Relaxed crystal structures

Nb5Rh3 (P63/mcm), relaxed in r2SCAN:
{"group": "P6_3/mcm", "cell": {"a": 7.868, "c": 5.053}, "sites": [["Nb", "4d", "1/3", "2/3", 0], ["Nb", "6g", 0.2434, 0, 0.25], ["Rh", "6g", 0.6031, 0, 0.25]]}
